Relaxed point defects in TlLu2Ta3Ba6O18 (P-3)

Each is one defect in a periodic cell, named by the atoms that it adds and removes. Nearby atoms may have rearranged, and its site needn't be the most stable one. Unless it was free, the lattice is the bulk crystal's, which may come from another functional.

One O vacancy (Ba18Lu6O53Ta9Tl3, charge +2), loosely relaxed in r2SCAN:
89
Lattice="8.9106 5.1445 0 0 10.289 0 0 0 14.5343" pbc="T T T"
Tl 2.95 5.132 -0.001
Tl 5.965 10.27 0
Ba 0.017 6.956 1.144
O 1.351 3.983 1.207
Ba 5.832 6.85 1.179
O 7.577 9.006 1.157
Ba 3.088 12.001 1.169
O 4.548 4.195 1.269
O 2.916 6.96 1.286
O 4.363 9.396 1.297
O 1.531 9.48 1.343
O 6.082 12.092 1.3
O 7.378 4.376 1.358
Ta 5.95 3.438 2.469
Ta 2.965 8.584 2.472
Ta 8.907 8.691 2.544
O 1.362 2.449 3.421
O 7.558 7.592 3.447
O 8.873 10.245 3.544
O 4.539 12.853 3.547
O 5.858 5.028 3.623
O 1.555 7.742 3.576
O 4.38 7.74 3.556
O 2.988 10.163 3.638
O 7.361 12.934 3.603
Ba 3.043 5.198 3.673
Ba 5.865 10.325 3.682
Ba 8.905 15.386 3.726
Lu 2.948 1.72 4.852
Lu 0.003 6.908 4.901
Lu 5.955 6.865 4.852
O 1.383 0.879 6.123
Ba 5.927 3.443 6.095
O 2.992 3.539 6.06
O 1.532 5.909 6.09
O 7.477 5.929 6.115
O 4.361 6.014 6.106
Ba 2.986 8.586 6.09
O 0.055 8.673 6.128
O 5.997 8.681 6.07
O 4.509 11.088 6.096
O 7.335 11.135 6.097
Ba 8.906 8.578 6.169
Ta 2.969 5.159 7.268
Ta 8.909 5.163 7.291
Ta 5.94 10.304 7.271
O 1.58 4.275 8.398
O 4.402 4.375 8.409
O 2.892 6.787 8.397
O 8.841 6.796 8.412
O 4.549 9.436 8.407
O 1.438 9.546 8.434
O 7.378 9.512 8.403
O 5.903 11.931 8.397
O 7.525 14.586 8.432
Ba 2.971 1.724 8.471
Ba 5.935 6.866 8.472
Ba 8.905 12.01 8.482
Lu 0.001 3.432 9.693
Lu 5.942 3.431 9.688
Lu 2.966 8.578 9.688
Ba 0.004 0.006 10.899
O 1.52 2.437 10.934
O 4.342 2.535 10.919
Ba 2.978 5.153 10.913
O 4.511 7.572 10.913
O 1.377 7.714 10.944
O 7.327 7.711 10.949
Ba 5.934 10.298 10.917
O 7.463 12.734 10.939
O 0.073 5.218 10.964
O 6.043 5.197 11.018
O 2.999 10.332 11.028
Ta 2.974 1.726 12.083
Ta 5.938 6.871 12.089
Ta 8.909 12.003 12.073
O 2.932 3.394 13.164
O 5.796 8.53 13.177
O 8.818 13.63 13.231
Ba 5.915 3.426 13.331
Ba 0.01 3.481 13.256
O 4.591 6.021 13.268
O 1.425 6.13 13.266
Ba 2.977 8.571 13.333
O 7.556 11.135 13.268
O 4.395 11.301 13.267
O 1.581 0.961 13.363
O 7.402 6.233 13.364
Tl 8.906 15.4 14.481

One O vacancy (Ba18Lu6O53Ta9Tl3), loosely relaxed in r2SCAN:
89
Lattice="8.9106 5.1445 0 0 10.289 0 0 0 14.5343" pbc="T T T"
Tl 0.017 0.633 0.432
Ba 8.908 12.219 1.097
O 1.341 4.027 1.201
Ba 5.797 6.855 1.181
O 7.529 9.043 1.178
Ba 3.133 12.007 1.187
O 4.497 4.135 1.295
O 1.586 9.274 1.31
O 4.369 9.364 1.29
O 7.28 14.479 1.277
O 2.987 6.87 1.356
O 6.013 12.001 1.379
Ta 2.96 8.563 2.466
Ta 8.902 8.659 2.51
Ta 5.962 13.711 2.461
O 1.394 2.502 3.453
O 7.572 7.569 3.471
O 8.848 10.201 3.548
O 5.873 5.029 3.598
O 1.599 7.694 3.627
O 4.438 7.757 3.577
O 2.96 10.161 3.622
O 4.538 12.828 3.598
O 7.377 12.943 3.626
Ba 3.034 5.16 3.657
Ba 5.865 10.303 3.662
Ba 0.009 10.23 3.77
Lu 2.954 1.709 4.857
Lu 0.002 6.879 4.893
Lu 5.956 6.852 4.855
O 1.356 0.872 6.1
Ba 0.003 3.413 6.148
Ba 5.928 3.426 6.088
O 2.993 3.514 6.077
O 1.508 5.864 6.092
O 7.469 5.881 6.109
O 4.34 6.008 6.083
O 0.075 8.646 6.131
Ba 2.984 8.571 6.08
O 6.036 8.663 6.075
O 4.49 11.043 6.104
O 7.312 11.148 6.085
Ta 2.967 5.145 7.264
Ta 8.909 5.146 7.313
Ta 5.942 10.289 7.268
O 1.592 4.259 8.402
O 4.421 4.379 8.372
O 2.878 6.784 8.372
O 8.827 6.794 8.395
O 4.572 9.391 8.388
O 7.405 9.529 8.378
O 1.467 9.552 8.401
O 5.885 11.916 8.397
O 7.536 14.548 8.415
Ba 2.974 1.721 8.502
Ba 5.933 6.86 8.497
Ba 8.904 12.005 8.502
Lu 5.935 3.44 9.691
Lu 2.97 8.583 9.691
Lu 8.908 8.583 9.698
O 1.521 2.451 10.915
O 4.333 2.605 10.888
O 0.068 5.226 10.94
Ba 2.975 5.158 10.921
O 5.994 5.242 10.925
O 4.464 7.569 10.884
O 1.357 7.737 10.908
O 7.28 7.768 10.911
Ba 5.936 10.313 10.927
O 3.093 10.376 10.939
O 7.442 12.745 10.942
Ba 8.908 5.179 11.077
Ta 2.984 1.729 12.091
Ta 5.921 6.884 12.086
Ta 8.906 12.062 12.095
O 2.869 3.381 13.183
Ba 0.002 3.534 13.225
O 4.573 5.996 13.25
O 1.445 6.129 13.233
O 7.345 6.156 13.185
O 5.772 8.535 13.175
O 1.66 11.122 13.203
O 4.449 11.354 13.248
O 8.842 13.62 13.213
O 7.571 11.126 13.273
Ba 6.036 3.515 13.372
Ba 2.87 8.645 13.368
Tl 2.947 5.128 14.53
Tl 5.96 10.274 14.53

One O vacancy (Ba18Lu6O53Ta9Tl3, charge +1, atomic moments summing to 0.8 μB), loosely relaxed in r2SCAN:
89
Lattice="8.9106 5.1445 0 0 10.289 0 0 0 14.5343" pbc="T T T"
Tl 2.947 5.127 0.001
Tl 5.959 10.274 0
Tl 0 0.215 0.129
Ba 8.908 12.151 1.135
O 1.337 3.947 1.182
Ba 5.828 6.841 1.179
O 7.55 9.022 1.168
Ba 3.082 11.985 1.179
O 4.503 4.126 1.28
O 1.572 9.297 1.323
O 4.365 9.341 1.278
O 7.287 14.486 1.28
O 2.966 6.865 1.37
O 6.015 11.995 1.392
Ta 2.976 8.554 2.48
Ta 8.903 8.672 2.526
Ta 5.939 13.698 2.476
O 1.372 2.477 3.455
O 7.567 7.567 3.451
O 8.873 10.231 3.53
O 5.868 5.034 3.588
O 1.593 7.72 3.634
O 4.428 7.758 3.586
O 2.977 10.168 3.611
O 4.528 12.847 3.6
O 7.367 12.946 3.63
Ba 3.039 5.168 3.679
Ba 0.003 10.23 3.739
Ba 5.866 10.307 3.676
Lu 2.948 1.709 4.861
Lu 0.002 6.895 4.903
Lu 5.962 6.851 4.857
O 1.37 0.86 6.105
Ba 5.93 3.433 6.09
O 2.982 3.514 6.09
O 1.516 5.879 6.095
O 7.478 5.899 6.106
O 4.351 6 6.088
Ba 2.985 8.577 6.088
O 0.062 8.654 6.144
O 6.026 8.661 6.086
O 4.5 11.058 6.102
O 7.322 11.133 6.083
Ba 0.004 3.426 6.162
Ta 0 0.014 7.303
Ta 2.968 5.154 7.268
Ta 5.944 10.297 7.269
O 1.589 4.286 8.417
O 4.415 4.384 8.386
O 2.888 6.797 8.375
O 8.842 6.812 8.394
O 4.568 9.416 8.4
O 7.401 9.539 8.391
O 1.449 9.557 8.422
O 5.906 11.934 8.391
O 7.532 14.583 8.427
Ba 2.974 1.73 8.483
Ba 5.936 6.873 8.479
Ba 8.906 12.016 8.498
Lu 5.941 3.45 9.686
Lu 2.967 8.593 9.685
Lu 8.907 8.599 9.701
O 1.515 2.453 10.923
O 4.34 2.592 10.888
Ba 2.972 5.169 10.914
O 5.99 5.241 10.95
O 4.468 7.584 10.9
O 1.368 7.747 10.939
O 7.284 7.756 10.901
Ba 5.946 10.324 10.915
Ba 8.905 5.18 10.979
O 0.058 5.252 10.976
O 3.074 10.377 10.956
O 7.455 12.776 10.964
Ta 2.993 1.743 12.072
Ta 5.916 6.892 12.071
Ta 8.908 12.071 12.11
O 2.888 3.402 13.161
O 7.373 6.184 13.202
O 5.807 8.552 13.16
O 1.665 11.141 13.237
O 4.444 11.361 13.249
Ba 0 3.507 13.251
Ba 5.974 3.48 13.346
O 4.586 6.031 13.269
O 1.436 6.159 13.27
Ba 2.929 8.613 13.348
O 7.572 11.175 13.304
O 8.849 13.684 13.252

One O vacancy (Ba18Lu6O53Ta9Tl3, charge -2), loosely relaxed in r2SCAN:
89
Lattice="8.9106 5.1445 0 0 10.289 0 0 0 14.5343" pbc="T T T"
Tl 2.487 5.062 0.215
Tl 0.027 0.366 0.335
O 0.923 2.944 1.023
Ba 5.835 6.798 1.106
Ba 3.133 11.882 1.106
Ba 8.754 12.199 1.109
O 7.126 14.347 1.126
O 1.65 8.967 1.182
O 4.386 9.314 1.212
O 7.425 9.184 1.336
O 4.39 3.956 1.384
O 5.939 11.914 1.442
O 3.361 6.801 1.708
Ta 5.889 3.408 2.436
Ta 3.017 8.519 2.456
Ta 8.871 8.596 2.519
O 0.159 5.183 3.285
O 2.913 10.308 3.431
O 5.907 5.077 3.508
O 7.626 7.524 3.509
Ba 5.878 10.307 3.615
O 7.453 12.974 3.569
O 1.42 2.76 3.674
Ba 3.032 5.1 3.694
O 1.652 7.803 3.725
Ba 0.024 10.175 3.745
O 4.506 8.016 3.778
O 4.629 12.829 3.762
Lu 0.023 6.826 4.82
Lu 5.954 6.833 4.838
Lu 2.957 11.969 4.832
O 7.308 11.034 5.949
O 1.332 0.785 5.995
O 4.338 5.933 6.008
Ba 5.949 13.683 6.042
Ba 0.035 3.375 6.131
O 1.508 5.783 6.063
O 7.459 5.808 6.082
Ba 2.993 8.535 6.06
O 4.465 10.917 6.082
O 3.025 3.419 6.186
O 6.101 8.549 6.18
O 0.022 8.567 6.151
Ta 5.959 10.243 7.227
Ta 2.981 5.109 7.259
Ta 0.008 10.256 7.277
O 4.472 4.419 8.35
O 2.918 6.793 8.298
O 8.883 6.81 8.296
O 1.532 9.576 8.303
O 5.942 11.95 8.253
O 1.625 4.275 8.437
O 4.626 9.399 8.424
O 7.453 9.579 8.359
Ba 5.934 6.834 8.488
Ba 2.98 11.967 8.475
Ba 8.9 11.975 8.473
O 7.587 14.582 8.471
Lu 2.945 8.558 9.657
Lu 8.899 8.566 9.674
Lu 5.937 13.694 9.66
O 4.304 2.493 10.72
O 1.18 7.817 10.681
O 7.244 7.693 10.775
O 1.485 2.406 10.901
O 0.001 5.189 10.921
O 5.927 5.172 10.946
O 4.412 7.536 10.882
O 3.066 10.313 10.894
Ba 5.931 10.276 10.876
O 7.34 12.663 10.918
Ba 2.967 5.117 10.953
Ba 8.897 5.151 11.015
Ta 2.992 11.994 12.047
Ta 5.879 6.831 12.073
Ta 8.903 12.073 12.055
O 1.613 6.336 12.865
O 3.025 3.35 13.041
O 7.408 6.192 13.08
O 5.895 8.552 13.09
O 8.791 13.665 13.132
Ba 8.851 8.552 13.157
O 1.724 11.086 13.181
O 4.527 11.306 13.151
Ba 5.878 3.521 13.32
O 4.628 6.045 13.311
Ba 2.935 8.582 13.316
O 7.719 11.085 13.35
Tl 5.989 10.259 14.495

One O vacancy (Ba18Lu6O53Ta9Tl3, charge -4), relaxed in r2SCAN:
89
Lattice="8.9106 5.1445 0 0 10.289 0 0 0 14.5343" pbc="T T T"
Tl 2.44 5.13 0.035
Tl 6.245 10.015 0.075
Tl 8.877 5.635 0.383
O 0.706 3.184 0.988
Ba 5.69 6.641 1.041
Ba 3.099 12.001 1.108
Ba 8.748 12.231 1.112
O 7.111 14.365 1.105
O 4.133 9.479 1.248
O 4.365 4.081 1.446
O 1.448 9.077 1.398
O 5.816 12.005 1.523
O 3.196 6.888 1.56
O 7.052 8.617 2.059
Ta 5.878 3.409 2.441
Ta 2.982 8.557 2.47
Ta 8.832 8.538 2.661
O 0.077 5.175 3.288
O 1.623 2.768 3.516
O 5.974 5.135 3.499
Ba 3.038 5.163 3.638
O 2.921 10.256 3.593
Ba 5.799 10.336 3.618
O 7.445 12.984 3.588
O 4.488 7.918 3.716
Ba 0.049 10.104 3.746
O 1.655 7.728 3.787
O 4.625 12.93 3.834
O 8.007 7.386 4.042
Lu 0.01 6.815 4.826
Lu 6.02 6.841 4.82
Lu 2.953 1.707 4.851
O 7.295 11.015 5.937
O 1.278 0.836 5.983
O 1.495 5.746 6.047
O 4.342 5.911 5.977
Ba 3.01 8.538 6.024
Ba 5.954 13.688 6.042
O 4.458 10.943 6.118
Ba 0.064 3.378 6.189
O 3.009 3.409 6.208
O 7.36 5.726 6.218
O 0.035 8.558 6.155
O 6.021 8.555 6.183
Ta 3.003 5.118 7.231
Ta 5.957 10.245 7.231
Ta 0.016 10.245 7.278
O 2.895 6.816 8.217
O 1.607 9.611 8.238
O 5.985 11.952 8.243
O 4.502 4.43 8.335
O 8.883 6.791 8.315
O 7.463 9.554 8.329
O 1.656 4.277 8.431
Ba 0.004 6.807 8.437
Ba 5.963 6.828 8.47
O 4.646 9.44 8.46
Ba 2.986 11.969 8.469
O 7.685 14.513 8.53
Lu 2.962 8.545 9.637
Lu 5.986 13.668 9.65
Lu 0.006 3.427 9.652
O 1.121 7.92 10.507
O 4.423 7.337 10.658
O 4.313 12.764 10.675
O 1.501 2.385 10.826
O 0.104 5.225 10.836
O 7.263 7.72 10.77
Ba 3.006 5.058 10.857
O 6.039 5.116 10.898
O 3.071 10.27 10.925
Ba 5.951 10.27 10.915
Ba 8.896 5.19 11
O 7.316 12.62 10.981
Ta 5.831 6.807 12.02
Ta 0.106 6.974 12.002
Ta 3.034 11.977 12.042
O 1.855 6.534 12.648
O 5.495 8.491 12.836
Ba 0.016 3.38 13.021
O 2.996 3.369 12.972
O 7.374 6.313 13.112
O 4.508 11.37 13.117
O 8.868 13.723 13.084
O 4.659 5.856 13.209
O 1.687 11.173 13.197
Ba 5.921 3.44 13.289
O 8.146 11.076 13.333
Ba 2.911 8.739 13.425

One O vacancy (Ba18Lu6O53Ta9Tl3, charge -3, atomic moments summing to 0.9 μB), relaxed in r2SCAN:
89
Lattice="8.9106 5.1445 0 0 10.289 0 0 0 14.5343" pbc="T T T"
Tl 2.493 5.141 0.083
Tl 0.009 0.447 0.379
O 1.061 3.093 1.075
Ba 5.764 6.769 1.104
Ba 3.179 11.889 1.093
Ba 8.786 12.255 1.13
O 1.607 9.055 1.228
O 7.156 14.366 1.154
O 4.339 9.297 1.258
O 4.412 3.986 1.358
O 7.378 8.886 1.392
O 5.938 11.948 1.59
O 3.266 6.811 1.718
Ta 5.887 3.423 2.45
Ta 3 8.541 2.469
Ta 8.882 8.59 2.543
O 0.099 5.206 3.243
O 5.893 5.127 3.5
O 2.921 10.318 3.463
Ba 5.868 10.28 3.609
O 7.435 13.033 3.645
O 1.434 2.755 3.717
Ba 3.026 5.093 3.666
O 7.681 7.548 3.683
O 1.615 7.819 3.753
O 4.482 7.999 3.792
Ba 0.014 10.176 3.754
O 4.591 12.914 3.794
Lu 0.009 6.831 4.826
Lu 5.95 6.828 4.849
Lu 2.957 11.97 4.845
O 7.306 10.993 5.939
O 1.311 0.775 5.99
O 1.501 5.75 6.034
O 4.322 5.906 6.001
Ba 5.945 13.677 6.043
Ba 0.022 3.352 6.123
O 7.426 5.758 6.109
Ba 2.977 8.534 6.051
O 4.471 10.908 6.076
O 3.022 3.393 6.22
O 0.028 8.538 6.19
O 6.063 8.526 6.218
Ta 2.975 5.096 7.247
Ta 5.952 10.233 7.231
Ta 0.004 10.242 7.285
O 5.952 11.949 8.241
O 2.893 6.797 8.262
O 8.859 6.804 8.283
O 1.554 9.604 8.291
O 1.612 4.277 8.429
O 4.471 4.427 8.356
O 4.611 9.422 8.438
O 7.434 9.57 8.37
Ba 5.933 6.819 8.492
Ba 8.889 11.943 8.454
Ba 2.967 11.962 8.463
O 7.609 14.556 8.504
Lu 2.933 8.545 9.653
Lu 8.892 8.561 9.668
Lu 5.949 13.665 9.663
O 1.105 7.875 10.566
O 4.275 2.476 10.667
O 1.466 2.367 10.843
O 4.41 7.458 10.803
O 7.251 7.671 10.767
Ba 2.983 5.089 10.879
O 5.948 5.129 10.934
O 0.047 5.189 10.897
O 3.06 10.274 10.923
Ba 5.926 10.255 10.877
Ba 8.888 5.159 11.019
O 7.289 12.614 10.989
Ta 0.055 6.935 12.036
Ta 2.985 11.998 12.025
Ta 5.867 6.817 12.056
O 1.788 6.498 12.69
O 2.969 3.38 12.962
O 5.769 8.521 12.981
O 7.394 6.192 13.09
O 4.492 11.386 13.107
O 8.809 13.673 13.12
Ba 8.892 8.5 13.168
O 1.697 11.129 13.19
Ba 5.901 3.53 13.322
O 4.649 5.978 13.291
Ba 2.972 8.675 13.352
O 8.068 11.014 13.409
Tl 6.094 10.269 14.484

One O vacancy (Ba18Lu6O53Ta9Tl3, charge -1, atomic moments summing to 0.9 μB), loosely relaxed in r2SCAN:
89
Lattice="8.9106 5.1445 0 0 10.289 0 0 0 14.5343" pbc="T T T"
Tl 2.83 5.059 0.03
Tl 0.002 0.567 0.426
O 1.212 3.49 1.044
Ba 8.898 12.184 1.048
O 4.568 3.977 1.214
Ba 5.766 6.817 1.154
O 7.475 9.029 1.193
O 1.611 9.177 1.214
O 4.384 9.26 1.206
Ba 3.132 11.925 1.151
O 7.325 14.332 1.214
O 6.025 11.883 1.462
O 3.064 6.807 1.584
Ta 2.962 8.554 2.449
Ta 5.969 13.671 2.428
Ta 8.888 8.625 2.477
O 0.084 5.158 3.3
O 5.903 5.078 3.46
O 7.572 7.617 3.517
O 2.993 10.273 3.465
O 1.358 2.611 3.596
Ba 5.879 10.263 3.627
O 4.547 12.892 3.649
Ba 3.038 5.091 3.656
O 1.584 7.85 3.699
O 4.445 7.871 3.673
O 7.388 12.96 3.663
Ba 0.001 10.202 3.75
Lu 0.015 6.832 4.845
Lu 5.956 6.819 4.824
Lu 2.956 11.97 4.83
O 1.54 5.779 6.003
O 7.484 5.8 6.041
O 4.363 5.874 6.004
O 1.379 11.012 6.022
O 4.51 10.957 6.038
O 7.347 10.971 5.973
Ba 5.934 13.678 6.041
Ba 0.01 3.368 6.105
Ba 2.991 8.541 6.053
O 2.988 3.408 6.171
O 0.022 8.537 6.197
O 6.021 8.54 6.17
Ta 2.971 5.11 7.243
Ta 5.955 10.247 7.232
Ta 0.002 10.249 7.285
O 5.951 11.956 8.244
O 2.918 6.808 8.26
O 8.867 6.822 8.264
O 1.581 4.317 8.416
O 4.417 4.394 8.385
O 4.573 9.452 8.414
O 7.403 9.545 8.393
O 1.47 9.563 8.396
Ba 5.937 6.825 8.479
Ba 2.972 11.967 8.469
Ba 8.901 11.969 8.481
O 7.533 14.617 8.453
Lu 2.964 8.549 9.66
Lu 8.906 8.546 9.668
Lu 5.926 13.695 9.662
O 1.518 2.35 10.834
O 4.464 7.51 10.832
O 7.288 7.646 10.812
O 1.304 7.682 10.777
O 4.346 12.709 10.753
Ba 2.96 5.148 10.914
Ba 5.928 10.274 10.886
O 7.412 12.663 10.861
O 0.029 5.147 10.964
O 5.945 5.146 10.978
Ba 8.897 5.142 11.031
O 3.061 10.253 10.987
Ta 5.907 6.838 12.068
Ta 2.984 11.976 12.051
Ta 8.889 12.048 12.052
O 2.953 3.396 12.953
O 1.481 6.239 13.103
O 5.851 8.561 13.059
O 8.814 13.658 13.109
O 7.375 6.163 13.157
Ba 8.885 8.599 13.183
O 1.658 11.158 13.218
O 4.463 11.344 13.244
Ba 5.986 3.503 13.329
O 4.594 6.062 13.285
Ba 2.889 8.608 13.319
O 7.605 11.138 13.3
Tl 5.973 10.241 14.5

One O vacancy (Ba18Lu6O53Ta9Tl3, charge +2), loosely relaxed in HSE06:
89
Lattice="8.9106 5.1445 0 0 10.289 0 0 0 14.5343" pbc="T T T"
O 1.324 3.826 1.12
Ba 3.084 11.951 1.149
Ba 8.904 12.084 1.114
O 4.539 4.137 1.221
Ba 5.824 6.805 1.153
O 7.554 9.022 1.152
O 4.349 9.269 1.188
O 7.371 4.261 1.263
O 2.858 6.857 1.338
O 1.516 9.417 1.291
O 6.016 12.007 1.33
Ta 2.962 8.549 2.431
Ta 5.949 13.69 2.432
Ta 0 3.526 2.499
O 1.349 2.469 3.438
O 0.018 5.105 3.441
O 7.573 7.594 3.429
O 5.901 5.038 3.514
O 4.384 7.742 3.532
O 3.035 10.189 3.506
Ba 3.053 5.157 3.647
O 1.563 7.794 3.597
Ba 5.859 10.303 3.646
O 4.542 12.889 3.556
O 7.363 12.926 3.572
Ba 0.001 10.205 3.697
Lu 5.964 6.831 4.818
Lu 2.95 11.973 4.821
Lu 0.003 6.867 4.866
O 1.552 5.865 6.046
O 4.376 5.902 6.042
O 7.345 11.023 6.032
Ba 0.003 3.397 6.148
O 2.957 3.466 6.099
O 7.499 5.886 6.069
Ba 2.988 8.552 6.051
O 5.962 8.612 6.095
O 1.399 11.039 6.059
O 4.523 11.034 6.055
Ba 5.925 13.695 6.059
O 8.909 13.749 6.148
Ta 2.97 5.122 7.242
Ta 5.944 10.267 7.241
Ta 0 10.267 7.263
O 2.953 6.787 8.309
O 8.907 6.792 8.324
O 5.95 11.931 8.311
O 1.57 4.321 8.408
O 4.389 4.35 8.404
O 7.512 4.344 8.437
Ba 5.941 6.835 8.443
O 1.417 9.502 8.425
O 4.542 9.473 8.411
O 7.361 9.483 8.397
Ba 2.972 11.979 8.441
Ba 8.909 11.967 8.458
Lu 2.969 8.537 9.667
Lu 8.909 8.533 9.673
Lu 5.943 13.684 9.668
O 1.545 2.403 10.906
Ba 2.975 5.112 10.892
O 4.534 7.535 10.884
O 1.401 7.57 10.889
O 7.344 7.568 10.899
Ba 0 10.257 10.864
Ba 5.932 10.256 10.893
O 4.356 12.704 10.87
O 7.489 12.691 10.899
O 0.007 5.14 11.006
O 5.984 5.117 11.07
O 2.944 10.263 11.063
Ta 5.931 6.826 12.073
Ta 2.975 11.972 12.069
Ta 8.909 11.956 12.052
O 3.006 3.385 13.097
O 5.898 8.53 13.098
O 8.907 13.633 13.134
Ba 0 3.436 13.233
O 1.4 6.071 13.276
O 4.553 6.084 13.293
Ba 2.997 8.524 13.306
O 4.378 11.247 13.271
O 7.536 11.202 13.293
Ba 5.913 13.67 13.313
O 1.561 1.014 13.374
O 7.372 6.186 13.369
Tl 8.909 15.359 14.435
Tl 2.939 5.079 14.513
Tl 5.963 10.23 14.505

One O vacancy (Ba18Lu6O53Ta9Tl3, charge +1, atomic moments summing to 0.7 μB), relaxed in HSE06:
89
Lattice="8.9106 5.1445 0 0 10.289 0 0 0 14.5343" pbc="T T T"
Tl 6.071 10.188 0.073
O 1.065 4.323 1.101
Ba 0.025 6.949 1.143
Ba 3.084 11.909 1.106
O 7.234 4.249 1.183
Ba 5.854 6.756 1.153
O 8.603 7.133 1.167
O 4.246 9.343 1.192
O 2.832 6.953 1.265
O 5.828 12.127 1.297
O 4.387 4.246 1.385
O 1.447 9.448 1.385
Ta 5.909 3.432 2.438
Ta 2.935 8.569 2.434
Ta 0.083 3.369 2.482
O 8.766 10.236 3.397
O 1.451 2.604 3.46
O 5.962 5.095 3.531
O 4.35 7.74 3.522
O 7.416 7.896 3.474
O 7.359 12.953 3.526
Ba 3.019 5.19 3.646
O 1.548 7.765 3.612
O 3.008 10.198 3.559
Ba 8.879 15.341 3.646
O 4.563 2.642 3.658
Ba 5.883 10.307 3.71
Lu 5.933 6.873 4.823
Lu 8.878 11.975 4.822
Lu 2.986 11.976 4.868
O 1.345 0.796 6.008
O 4.334 5.927 6.022
O 7.293 11.069 6.035
Ba 5.936 3.43 6.065
O 2.888 3.495 6.093
O 1.505 5.907 6.091
O 7.477 5.969 6.096
Ba 2.951 8.549 6.054
O 5.882 8.649 6.104
Ba 8.894 8.563 6.139
O 4.486 11.079 6.139
O 8.851 13.783 6.089
Ta 2.96 5.125 7.241
Ta 8.906 15.422 7.24
Ta 5.936 10.272 7.274
O 4.396 4.302 8.328
O 2.995 6.773 8.34
O 1.451 9.482 8.32
O 7.395 9.456 8.33
O 0.047 1.632 8.354
O 1.578 4.334 8.428
O 7.519 4.346 8.417
O 5.989 11.911 8.372
Ba 5.932 6.834 8.455
O 4.568 9.475 8.452
Ba 2.966 11.988 8.477
Ba 8.906 11.986 8.454
Lu 0 3.405 9.677
Lu 2.97 8.553 9.661
Lu 5.939 13.694 9.661
O 1.351 7.639 10.811
O 7.297 7.613 10.834
Ba 2.975 5.115 10.895
O 5.855 5.196 10.909
Ba 0.007 10.258 10.891
Ba 5.956 10.255 10.948
O 8.844 10.351 10.936
O 4.342 12.767 10.88
O 1.537 2.5 10.983
O 4.482 7.628 10.969
O 2.908 10.339 10.965
O 7.475 12.814 10.972
Ta 5.936 6.81 12.052
Ta 0.021 6.854 12.054
Ta 2.999 11.962 12.089
O 1.494 6.03 13.104
O 7.404 5.98 13.104
O 3.04 3.307 13.241
Ba 0.038 3.372 13.233
O 6.017 8.436 13.165
O 0.12 8.472 13.203
O 4.432 11.154 13.188
O 4.602 6.031 13.298
Ba 3.002 8.556 13.31
O 1.622 11.216 13.328
O 7.584 11.244 13.282
Ba 5.944 13.666 13.316
Tl 2.928 5.124 14.507
Tl 8.887 5.158 14.506

One O vacancy (Ba18Lu6O53Ta9Tl3), loosely relaxed in HSE06:
89
Lattice="8.9106 5.1445 0 0 10.289 0 0 0 14.5343" pbc="T T T"
Tl 8.902 5.729 0.436
O 1.342 3.865 1.108
O 7.532 9.018 1.147
Ba 8.909 12.176 1.06
O 4.506 4.082 1.23
Ba 5.78 6.824 1.163
O 1.6 9.218 1.234
O 4.381 9.221 1.194
Ba 3.113 11.962 1.155
O 7.289 14.347 1.191
O 2.925 6.769 1.417
O 5.942 11.914 1.415
Ta 2.953 8.531 2.423
Ta 5.96 13.673 2.42
Ta 0.002 3.497 2.46
O 0.023 5.087 3.404
O 1.367 2.497 3.455
O 5.931 5.045 3.479
O 7.573 7.648 3.494
O 3.024 10.189 3.481
Ba 3.045 5.117 3.628
O 4.42 7.742 3.562
O 1.585 7.787 3.647
Ba 5.869 10.263 3.63
O 4.521 12.895 3.601
O 7.358 12.924 3.608
Ba 0 10.2 3.757
Lu 5.959 6.816 4.818
Lu 2.955 11.959 4.819
Lu 0.002 6.841 4.856
O 1.54 5.821 6.029
O 4.363 5.868 6.014
Ba 2.986 8.536 6.046
O 1.383 11.005 6.028
O 4.518 10.997 6.045
O 7.339 10.983 5.998
Ba 5.926 13.677 6.046
Ba 0 3.377 6.115
O 2.942 3.431 6.124
O 7.497 5.839 6.056
O 5.963 8.574 6.127
O 8.909 13.711 6.17
Ta 2.965 5.108 7.238
Ta 5.946 10.254 7.237
Ta 0 10.252 7.288
O 2.946 6.793 8.273
O 8.906 6.807 8.282
O 5.964 11.938 8.275
O 1.573 4.328 8.413
O 4.397 4.349 8.375
O 7.518 4.342 8.44
O 1.439 9.511 8.404
O 4.553 9.471 8.407
O 7.378 9.499 8.381
Ba 5.935 6.825 8.475
Ba 2.971 11.973 8.472
Ba 8.91 11.965 8.483
Lu 2.973 8.545 9.672
Lu 8.908 8.542 9.674
Lu 5.936 13.692 9.671
O 4.506 7.54 10.844
O 4.36 12.719 10.813
O 1.553 2.418 10.878
Ba 2.975 5.129 10.898
O 1.39 7.586 10.863
O 7.311 7.599 10.851
Ba 5.929 10.272 10.899
O 7.474 12.696 10.896
O 0.003 5.141 10.99
O 5.909 5.144 11.002
O 3.011 10.285 11.006
Ba 8.908 5.144 11.066
Ta 5.921 6.838 12.075
Ta 2.985 11.981 12.074
Ta 8.908 12.015 12.078
O 2.995 3.401 13.078
O 0 8.47 13.137
O 5.903 8.545 13.083
O 7.323 6.09 13.194
Ba 8.906 8.631 13.208
O 1.63 11.21 13.233
O 1.411 6.064 13.255
O 4.529 6.109 13.292
Ba 2.874 8.617 13.336
O 7.547 11.181 13.295
O 4.427 11.29 13.253
Ba 6.028 13.762 13.33
Tl 2.943 5.083 14.509
Tl 5.96 10.234 14.503
